Relaxed crystal structures

CdAlSbTe (Pca21), relaxed in r2SCAN:
{"group": "Pca2_1", "cell": {"a": 7.746, "b": 8.998, "c": 7.346}, "sites": [["Al", "4a", 0.0839, 0.1146, 0], ["Cd", "4a", 0.0794, 0.6475, 0.01], ["Sb", "4a", 0.0972, 0.1113, 0.3644], ["Te", "4a", 0.0672, 0.6326, 0.3984]]}
